Relaxed surfaces of GaSi3Ni2 (P-4m2)

Miller indices refer to the conventional cell with roughly a = 3.8 Å, c = 5.4 Å. A slab's termination, or an adsorbate's site, needn't be the most stable one. Unless it was free, the lattice is the bulk crystal's, which may come from another functional.

A (101) slab (3 Ga, 6 Ni and 9 Si atoms), relaxed in RPBE with the first 10 atoms held:
18
Lattice="3.9055 0 0 0 6.7725 0 0 0 21.9568" pbc="T T F"
Ga 0 4.531 5.623
Si 1.953 1.159 5.842
Ni 0 2.236 6.488
Ni 1.953 5.716 6.599
Si 0 0.026 7.314
Si 1.953 3.406 7.314
Ga 0 2.268 8.931
Si 1.953 5.654 8.931
Ni 0 6.727 9.688
Ni 1.953 3.455 9.769
Si 1.953 1.137 10.563
Si 0 4.534 10.574
Ga 0 0.012 12.139
Si 1.953 3.404 12.156
Ni 1.953 1.199 12.98
Ni 0 4.481 12.953
Si 0 2.288 13.641
Si 1.953 5.642 13.607

A (101) slab (3 Ga, 6 Ni and 9 Si atoms), relaxed in RPBE with the first 10 atoms held:
18
Lattice="3.9055 0 0 0 6.7725 0 0 0 21.9568" pbc="T T F"
Si 0 2.29 5.834
Si 1.953 5.64 5.869
Ni 1.953 1.2 6.499
Ni 0 4.481 6.53
Ga 0 0.011 7.332
Si 1.953 3.405 7.315
Si 1.953 1.142 8.931
Si 0 4.528 8.931
Ni 1.953 3.455 9.688
Ni 0 6.727 9.769
Ga 0 2.277 10.591
Si 1.953 5.647 10.58
Si 0 0.024 12.161
Si 1.953 3.411 12.173
Ni 1.953 5.718 12.895
Ni 0 2.236 13.01
Si 1.953 1.157 13.642
Ga 0 4.534 13.868

A (101) slab with H added as an adsorbate (6 Ga, 1 H, 12 Ni and 18 Si atoms), relaxed in RPBE with the first 20 atoms held:
37
Lattice="-7.811 0 0 -3.9055 -6.7725 0 0 0 21.9568" pbc="T T F"
Ga -7.811 -2.242 5.623
Ga -3.905 -2.242 5.623
Si -9.764 -5.613 5.842
Si -5.858 -5.613 5.842
Ni -7.811 -4.537 6.488
Ni -3.905 -4.537 6.488
Ni -5.858 -1.056 6.599
Ni -1.953 -1.056 6.599
Si -7.811 -6.746 7.314
Si -3.905 -6.746 7.314
Si -5.858 -3.366 7.314
Si -1.953 -3.366 7.314
Ga -7.811 -4.504 8.931
Ga -3.905 -4.504 8.931
Si -5.858 -1.118 8.931
Si -1.953 -1.118 8.931
Ni -7.811 -0.045 9.688
Ni -3.905 -0.045 9.688
Ni -5.858 -3.317 9.769
Ni -1.953 -3.317 9.769
Si -5.859 -5.629 10.52
Si -7.806 -2.243 10.529
Si -3.911 -2.243 10.529
Si -9.764 -5.637 10.552
Si -5.859 -3.38 12.115
Si -1.954 -3.381 12.177
Ga -3.901 -0.003 12.161
Ga -0.008 -0.004 12.161
Ni -5.859 -5.562 12.895
Ni -7.794 -2.318 12.872
Ni -3.925 -2.317 12.871
Ni -9.765 -5.59 12.974
Si -7.799 -4.495 13.607
Si -3.919 -4.494 13.607
Si -5.859 -1.162 13.576
Si -1.954 -1.143 13.578
H -1.953 -1.194 15.084

A (101) slab with H added as an adsorbate (6 Ga, 1 H, 12 Ni and 18 Si atoms), relaxed in RPBE with the first 20 atoms held:
37
Lattice="-7.811 0 0 -3.9055 -6.7725 0 0 0 21.9568" pbc="T T F"
Si -7.811 -4.483 5.834
Si -3.905 -4.483 5.834
Si -5.858 -1.132 5.869
Si -1.953 -1.132 5.869
Ni -9.764 -5.572 6.499
Ni -5.858 -5.572 6.499
Ni -7.811 -2.292 6.53
Ni -3.905 -2.292 6.53
Ga -7.811 -6.761 7.332
Ga -3.905 -6.761 7.332
Si -5.858 -3.367 7.315
Si -1.953 -3.367 7.315
Si -9.764 -5.63 8.931
Si -5.858 -5.63 8.931
Si -7.811 -2.244 8.931
Si -3.905 -2.244 8.931
Ni -5.858 -3.317 9.688
Ni -1.953 -3.317 9.688
Ni -7.811 -0.045 9.769
Ni -3.905 -0.045 9.769
Ga -7.812 -4.496 10.546
Ga -3.905 -4.496 10.546
Si -5.858 -1.13 10.529
Si -1.953 -1.128 10.57
Si -5.858 -3.358 12.131
Si -7.813 -6.746 12.189
Si -3.903 -6.746 12.189
Si -1.953 -3.365 12.196
Ni -5.858 -1.075 12.816
Ni -7.801 -4.526 12.935
Ni -3.915 -4.526 12.935
Ni -1.953 -1.055 12.892
Si -9.764 -5.623 13.601
Si -5.858 -5.599 13.606
Ga -7.792 -2.243 13.829
Ga -3.925 -2.243 13.829
H -9.764 -5.662 15.11

A (101) slab with CO added as an adsorbate (1 C, 6 Ga, 12 Ni, 1 O and 18 Si atoms), relaxed in RPBE with the first 20 atoms held:
38
Lattice="-7.811 0 0 -3.9055 -6.7725 0 0 0 21.9568" pbc="T T F"
Ga -7.811 -2.242 5.623
Ga -3.905 -2.242 5.623
Si -9.764 -5.613 5.842
Si -5.858 -5.613 5.842
Ni -7.811 -4.537 6.488
Ni -3.905 -4.537 6.488
Ni -5.858 -1.056 6.599
Ni -1.953 -1.056 6.599
Si -7.811 -6.746 7.314
Si -3.905 -6.746 7.314
Si -5.858 -3.366 7.314
Si -1.953 -3.366 7.314
Ga -7.811 -4.504 8.931
Ga -3.905 -4.504 8.931
Si -5.858 -1.118 8.931
Si -1.953 -1.118 8.931
Ni -7.811 -0.045 9.688
Ni -3.905 -0.045 9.688
Ni -5.858 -3.317 9.769
Ni -1.953 -3.317 9.769
Si -9.764 -5.629 10.541
Si -5.858 -5.631 10.536
Si -7.814 -2.243 10.552
Si -3.902 -2.243 10.552
Ga -7.78 -6.751 12.139
Ga -3.937 -6.751 12.139
Si -1.952 -3.374 12.139
Si -5.858 -3.418 12.154
Ni -9.764 -5.567 12.939
Ni -7.813 -2.305 12.92
Ni -3.903 -2.306 12.92
Ni -5.858 -5.587 12.998
Si -5.859 -1.121 13.513
Si -7.817 -4.493 13.637
Si -3.899 -4.494 13.637
Si -1.952 -1.152 13.608
C -5.849 -1.172 15.373
O -5.842 -1.192 16.53

A (101) slab with CO added as an adsorbate (1 C, 6 Ga, 12 Ni, 1 O and 18 Si atoms), relaxed in RPBE with the first 20 atoms held:
38
Lattice="-7.811 0 0 -3.9055 -6.7725 0 0 0 21.9568" pbc="T T F"
Si -7.811 -4.483 5.834
Si -3.905 -4.483 5.834
Si -5.858 -1.132 5.869
Si -1.953 -1.132 5.869
Ni -9.764 -5.572 6.499
Ni -5.858 -5.572 6.499
Ni -7.811 -2.292 6.53
Ni -3.905 -2.292 6.53
Ga -7.811 -6.761 7.332
Ga -3.905 -6.761 7.332
Si -5.858 -3.367 7.315
Si -1.953 -3.367 7.315
Si -9.764 -5.63 8.931
Si -5.858 -5.63 8.931
Si -7.811 -2.244 8.931
Si -3.905 -2.244 8.931
Ni -5.858 -3.317 9.688
Ni -1.953 -3.317 9.688
Ni -7.811 -0.045 9.769
Ni -3.905 -0.045 9.769
Ga -7.82 -4.505 10.529
Ga -3.897 -4.505 10.529
Si -5.858 -1.115 10.517
Si -1.953 -1.128 10.612
Si -5.859 -3.359 12.051
Si -7.785 -6.763 12.154
Si -3.932 -6.763 12.155
Si -1.953 -3.35 12.168
Ni -5.859 -1.04 12.83
Ni -7.821 -4.54 12.963
Ni -3.897 -4.54 12.963
Ni -1.953 -1.068 13.172
Si -9.764 -5.621 13.563
Si -5.859 -5.488 13.561
Ga -7.648 -2.309 13.763
Ga -4.069 -2.309 13.761
C -1.954 -1.132 14.969
O -1.956 -1.097 16.135

A (101) slab with CO added as an adsorbate (1 C, 6 Ga, 12 Ni, 1 O and 18 Si atoms), relaxed in RPBE with the first 20 atoms held:
38
Lattice="-7.811 0 0 -3.9055 -6.7725 0 0 0 21.9568" pbc="T T F"
Ga -7.811 -2.242 5.623
Ga -3.905 -2.242 5.623
Si -9.764 -5.613 5.842
Si -5.858 -5.613 5.842
Ni -7.811 -4.537 6.488
Ni -3.905 -4.537 6.488
Ni -5.858 -1.056 6.599
Ni -1.953 -1.056 6.599
Si -7.811 -6.746 7.314
Si -3.905 -6.746 7.314
Si -5.858 -3.366 7.314
Si -1.953 -3.366 7.314
Ga -7.811 -4.504 8.931
Ga -3.905 -4.504 8.931
Si -5.858 -1.118 8.931
Si -1.953 -1.118 8.931
Ni -7.811 -0.045 9.688
Ni -3.905 -0.045 9.688
Ni -5.858 -3.317 9.769
Ni -1.953 -3.317 9.769
Si -9.754 -5.636 10.535
Si -5.86 -5.642 10.516
Si -7.815 -2.233 10.542
Si -3.905 -2.236 10.535
Ga -11.664 -6.716 12.143
Ga -7.836 -6.744 12.138
Si -5.924 -3.327 12.091
Si -1.964 -3.405 12.164
Ni -5.853 -5.558 12.904
Ni -7.847 -2.263 12.926
Ni -3.921 -2.297 12.907
Ni -9.719 -5.594 13.207
Si -1.97 -1.11 13.533
Si -7.734 -4.453 13.614
Si -4.002 -4.443 13.61
Si -5.855 -1.199 13.601
C -10.507 -5.168 14.91
O -10.338 -5.293 16.073
